Relaxed structures: P4/nmm LaOF(001) on I-42d CuPN2(101)

5 cells of LaOF(001) on 4 of CuPN2(101), with [2-10] along [10-1]; the film is strained by −1.9% and −2.3% in the plane and +1.8% along its normal. The learned potential PET-MAD placed the film on the substrate, for up to three pairs of terminations. DFT then relaxed up to 6 Å on each side of the interface, with the rest of the substrate held and the rest of the film rigid, and the same atoms of each slab alone.

The interface (40 Cu, 40 F, 40 La, 80 N, 40 O and 40 P atoms), relaxed in r2SCAN+rVV10:
280
Lattice="0 8.8651 0 -8.9001 0 0 0 0 57.6" pbc="T T F"
Cu -8.887 6.995 7.191
Cu -4.437 6.995 7.191
N -7.353 8.017 7.304
N -2.903 8.017 7.304
Cu -8.682 0.445 8.008
Cu -4.232 0.445 8.008
N -7.778 2.101 8.613
N -3.328 2.101 8.613
P -4.482 3.327 8.615
P -0.032 3.327 8.615
N -5.594 6.464 8.64
N -1.144 6.464 8.64
P -6.693 7.699 8.71
P -2.243 7.699 8.71
N -5.893 0.247 9.249
N -1.442 0.247 9.249
N -8.145 4.657 9.301
N -3.695 4.657 9.301
P -6.66 1.656 9.69
P -2.21 1.656 9.69
P -8.895 6.029 9.715
P -4.445 6.029 9.715
N -5.538 2.832 9.955
N -1.088 2.832 9.955
N -7.771 7.242 9.958
N -3.321 7.242 9.958
Cu -6.67 4.378 10.593
Cu -2.22 4.378 10.593
Cu -8.893 8.808 10.646
Cu -4.443 8.808 10.646
N -7.431 1.325 11.163
N -2.981 1.325 11.163
N -5.222 5.767 11.183
N -0.772 5.767 11.183
Cu -4.469 2.68 11.629
Cu -0.019 2.68 11.629
Cu -6.676 7.136 11.644
Cu -2.226 7.136 11.644
N -7.789 4.273 12.438
N -3.339 4.273 12.438
N -5.565 8.707 12.443
N -1.115 8.707 12.443
P -6.682 1.048 12.582
P -2.232 1.048 12.582
P -4.455 5.477 12.588
P -0.005 5.477 12.588
N -5.939 2.434 13.083
N -1.489 2.434 13.083
N -8.164 6.867 13.083
N -3.714 6.867 13.083
P -6.675 3.821 13.564
P -2.225 3.821 13.564
P -4.45 8.254 13.564
P 0 8.254 13.564
N -7.788 0.587 13.719
N -3.337 0.587 13.719
N -5.563 5.02 13.719
N -1.113 5.02 13.719
Cu -4.45 2.164 14.526
Cu 0 2.164 14.526
Cu -6.675 6.596 14.526
Cu -2.225 6.596 14.526
N -7.411 3.551 15.007
N -2.961 3.551 15.007
N -5.186 7.983 15.007
N -0.736 7.983 15.007
Cu -6.675 0.506 15.488
Cu -2.225 0.506 15.488
Cu -4.45 4.938 15.488
Cu 0 4.938 15.488
N -5.563 2.082 16.295
N -1.113 2.082 16.295
N -7.788 6.515 16.295
N -3.337 6.515 16.295
P -6.675 3.28 16.451
P -2.225 3.28 16.451
P -4.45 7.713 16.451
P 0 7.713 16.451
N -8.164 0.235 16.932
N -3.714 0.235 16.932
N -5.939 4.668 16.932
N -1.489 4.668 16.932
P -4.45 1.623 17.413
P 0 1.623 17.413
P -6.675 6.055 17.413
P -2.225 6.055 17.413
N -7.788 2.821 17.568
N -3.337 2.821 17.568
N -5.563 7.253 17.568
N -1.113 7.253 17.568
Cu -4.45 4.397 18.375
Cu 0 4.397 18.375
Cu -6.675 8.83 18.375
Cu -2.225 8.83 18.375
N -5.186 1.352 18.856
N -0.736 1.352 18.856
N -7.411 5.785 18.856
N -2.961 5.785 18.856
Cu -6.675 2.74 19.337
Cu -2.225 2.74 19.337
Cu -4.45 7.172 19.337
Cu 0 7.172 19.337
N -5.563 4.316 20.144
N -1.113 4.316 20.144
N -7.788 8.749 20.144
N -3.337 8.749 20.144
P -4.45 1.082 20.299
P 0 1.082 20.299
P -6.675 5.514 20.299
P -2.225 5.514 20.299
N -8.164 2.469 20.78
N -3.714 2.469 20.78
N -5.939 6.902 20.78
N -1.489 6.902 20.78
P -4.461 3.854 21.284
P -0.008 3.855 21.279
P -6.686 8.287 21.287
P -2.228 8.291 21.265
N -5.559 0.625 21.441
N -1.114 0.633 21.426
N -7.788 5.056 21.425
N -3.336 5.053 21.428
Cu -8.891 6.616 22.248
Cu -4.436 6.628 22.203
Cu -6.694 2.195 22.282
Cu -2.256 2.205 22.291
N -5.212 3.586 22.716
N -0.758 3.578 22.71
N -7.441 8.028 22.709
N -2.98 8.018 22.677
Cu -0.007 0.583 23.238
Cu -6.688 4.978 23.238
Cu -2.23 4.994 23.227
Cu -4.499 0.596 23.279
N -1.083 6.539 23.934
N -5.543 6.576 23.864
N -7.788 2.087 23.964
N -3.354 2.1 23.97
P -2.19 7.777 24.121
P -4.477 3.288 24.205
P -0.013 3.28 24.192
P -6.709 7.735 24.196
N -1.465 0.284 24.559
N -8.121 4.666 24.625
N -5.936 0.243 24.671
N -3.711 4.69 24.655
P -4.486 6.133 25.092
P -8.873 6.069 25.158
N -3.342 7.328 25.19
P -6.726 1.632 25.277
P -2.249 1.594 25.262
N -5.587 2.86 25.304
N -1.139 2.857 25.274
N -7.788 7.25 25.273
Cu -2.119 4.476 25.943
Cu -6.478 4.557 26.025
N -5.217 6.056 26.494
N -0.677 5.649 26.562
Cu -2.129 6.818 26.623
Cu -5.286 7.967 26.732
F -1.241 8.277 27.494
F -4.936 0.708 27.623
F -2.996 3.66 27.78
F -7.233 4.47 27.904
F -8.749 1.845 28.159
La -2.603 0.857 28.879
La -6.28 2.435 28.914
La -0.721 4.127 28.878
La -4.376 5.859 28.931
La -8.055 7.838 28.854
O -3.478 7.793 30.004
O -8.834 6.047 30.072
O -6.166 6.885 30.054
O -7.058 0.638 30.156
O -4.409 1.603 30.211
O -5.288 4.205 30.189
O -2.561 5.117 30.194
O -0.83 8.677 30.198
O -1.727 2.459 30.262
O -7.934 3.35 30.346
La -7.063 5.158 31.447
La -1.724 6.9 31.409
La -5.251 8.648 31.383
La -8.836 1.557 31.501
La -3.493 3.349 31.497
F -7.054 0.692 33.118
F -4.383 1.578 33.121
F -1.714 2.465 33.118
F -7.943 3.351 33.121
F -5.274 4.238 33.118
F -2.603 5.124 33.121
F -8.834 6.011 33.118
F -6.163 6.897 33.121
F -3.494 7.784 33.118
F -0.823 8.67 33.121
La -2.603 0.692 34.785
La -6.163 2.465 34.785
La -0.824 4.237 34.785
La -4.383 6.01 34.785
La -7.944 7.783 34.785
O -7.055 0.692 36.072
O -4.383 1.579 36.068
O -1.715 2.465 36.072
O -7.943 3.352 36.068
O -5.275 4.237 36.072
O -2.603 5.125 36.068
O -8.835 6.01 36.072
O -6.163 6.898 36.068
O -3.495 7.783 36.072
O -0.823 8.671 36.068
La -8.834 1.579 37.355
La -3.494 3.352 37.355
La -7.054 5.125 37.355
La -1.714 6.898 37.355
La -5.274 8.671 37.355
F -7.054 0.692 39.019
F -4.383 1.578 39.023
F -1.714 2.465 39.019
F -7.943 3.351 39.023
F -5.274 4.238 39.019
F -2.603 5.124 39.023
F -8.834 6.011 39.019
F -6.163 6.897 39.023
F -3.494 7.784 39.019
F -0.823 8.67 39.023
La -2.603 0.692 40.687
La -6.163 2.465 40.687
La -0.824 4.237 40.687
La -4.383 6.01 40.687
La -7.944 7.783 40.687
O -7.055 0.692 41.974
O -4.383 1.579 41.97
O -1.715 2.465 41.974
O -7.943 3.352 41.97
O -5.275 4.237 41.974
O -2.603 5.125 41.97
O -8.835 6.01 41.974
O -6.163 6.898 41.97
O -3.495 7.783 41.974
O -0.823 8.671 41.97
La -8.834 1.579 43.257
La -3.494 3.352 43.257
La -7.054 5.125 43.257
La -1.714 6.898 43.257
La -5.274 8.671 43.257
F -7.054 0.692 44.921
F -4.383 1.578 44.925
F -1.714 2.465 44.921
F -7.943 3.351 44.925
F -5.274 4.238 44.921
F -2.603 5.124 44.925
F -8.834 6.011 44.921
F -6.163 6.897 44.925
F -3.494 7.784 44.921
F -0.823 8.67 44.925
La -2.603 0.693 46.602
La -6.163 2.466 46.602
La -0.823 4.239 46.602
La -4.383 6.012 46.602
La -7.943 7.785 46.602
O -7.059 0.695 47.785
O -1.719 2.468 47.785
O -5.279 4.241 47.785
O -8.839 6.014 47.785
O -3.499 7.787 47.785
O -4.387 1.582 47.992
O -7.947 3.355 47.992
O -2.607 5.128 47.992
O -6.167 6.901 47.992
O -0.827 8.674 47.992
La -8.833 1.58 49.195
La -3.493 3.353 49.195
La -7.053 5.126 49.195
La -1.713 6.899 49.195
La -5.273 8.672 49.195
F -7.044 0.721 50.573
F -1.704 2.494 50.573
F -5.264 4.267 50.573
F -8.824 6.04 50.573
F -3.484 7.813 50.573

The strained slab of P4/nmm LaOF(001) alone (40 F, 40 La and 40 O atoms), relaxed in r2SCAN+rVV10:
120
Lattice="0 8.8651 0 -8.9001 0 0 0 0 36" pbc="T T F"
F -2.61 2.891 6.552
F -7.513 4.269 6.567
F -4.539 8.378 6.63
F -1.502 7.429 6.765
F -8.703 1.375 6.932
La -2.566 0.684 7.711
La -0.795 4.068 7.744
La -6.333 2.467 7.786
La -4.335 6.182 7.776
La -8.138 7.869 7.808
O -5.305 4.265 8.902
O -2.617 5.114 8.936
O -6.177 6.928 8.931
O -4.417 1.586 8.96
O -8.836 5.987 9.002
O -7.074 0.677 9.079
O -1.708 2.442 9.138
O -3.487 7.765 9.142
O -7.949 3.322 9.156
O -0.843 8.656 9.176
La -3.53 3.347 10.251
La -7.045 5.154 10.282
La -1.714 6.838 10.348
La -5.279 8.693 10.315
La -8.858 1.564 10.424
F -7.06 0.68 11.992
F -4.39 1.567 11.996
F -1.72 2.453 11.992
F -7.95 3.339 11.996
F -5.28 4.226 11.992
F -2.61 5.112 11.996
F -8.84 5.999 11.992
F -6.17 6.885 11.996
F -3.5 7.772 11.992
F -0.83 8.659 11.996
La -2.61 0.68 13.66
La -6.17 2.453 13.66
La -0.83 4.226 13.66
La -4.39 5.999 13.66
La -7.95 7.772 13.66
O -7.061 0.68 14.947
O -4.389 1.567 14.943
O -1.721 2.453 14.947
O -7.949 3.34 14.943
O -5.281 4.226 14.947
O -2.609 5.113 14.943
O -8.841 5.999 14.947
O -6.169 6.886 14.943
O -3.501 7.772 14.947
O -0.829 8.659 14.943
La -8.841 1.567 16.23
La -3.501 3.34 16.23
La -7.061 5.113 16.23
La -1.72 6.886 16.23
La -5.28 8.659 16.23
F -7.06 0.68 17.894
F -4.39 1.567 17.898
F -1.72 2.453 17.894
F -7.95 3.339 17.898
F -5.28 4.226 17.894
F -2.61 5.112 17.898
F -8.84 5.999 17.894
F -6.17 6.885 17.898
F -3.5 7.772 17.894
F -0.83 8.659 17.898
La -2.61 0.68 19.562
La -6.17 2.453 19.562
La -0.83 4.226 19.562
La -4.39 5.999 19.562
La -7.95 7.772 19.562
O -7.061 0.68 20.849
O -4.389 1.567 20.845
O -1.721 2.453 20.849
O -7.949 3.34 20.845
O -5.281 4.226 20.849
O -2.609 5.113 20.845
O -8.841 5.999 20.849
O -6.169 6.886 20.845
O -3.501 7.772 20.849
O -0.829 8.659 20.845
La -8.841 1.567 22.132
La -3.501 3.34 22.132
La -7.061 5.113 22.132
La -1.72 6.886 22.132
La -5.28 8.659 22.132
F -7.06 0.68 23.796
F -4.39 1.567 23.8
F -1.72 2.453 23.796
F -7.95 3.339 23.8
F -5.28 4.226 23.796
F -2.61 5.112 23.8
F -8.84 5.999 23.796
F -6.17 6.885 23.8
F -3.5 7.772 23.796
F -0.83 8.659 23.8
La -2.61 0.681 25.477
La -6.17 2.454 25.477
La -0.83 4.227 25.477
La -4.39 6 25.477
La -7.95 7.773 25.477
O -7.066 0.683 26.659
O -1.726 2.456 26.659
O -5.286 4.229 26.659
O -8.846 6.002 26.659
O -3.506 7.775 26.659
O -4.393 1.57 26.867
O -7.953 3.343 26.867
O -2.613 5.116 26.867
O -6.173 6.889 26.867
O -0.833 8.662 26.867
La -8.84 1.568 28.07
La -3.5 3.341 28.07
La -7.06 5.114 28.07
La -1.72 6.887 28.07
La -5.28 8.66 28.07
F -7.051 0.709 29.448
F -1.711 2.482 29.448
F -5.271 4.255 29.448
F -8.831 6.028 29.448
F -3.491 7.801 29.448
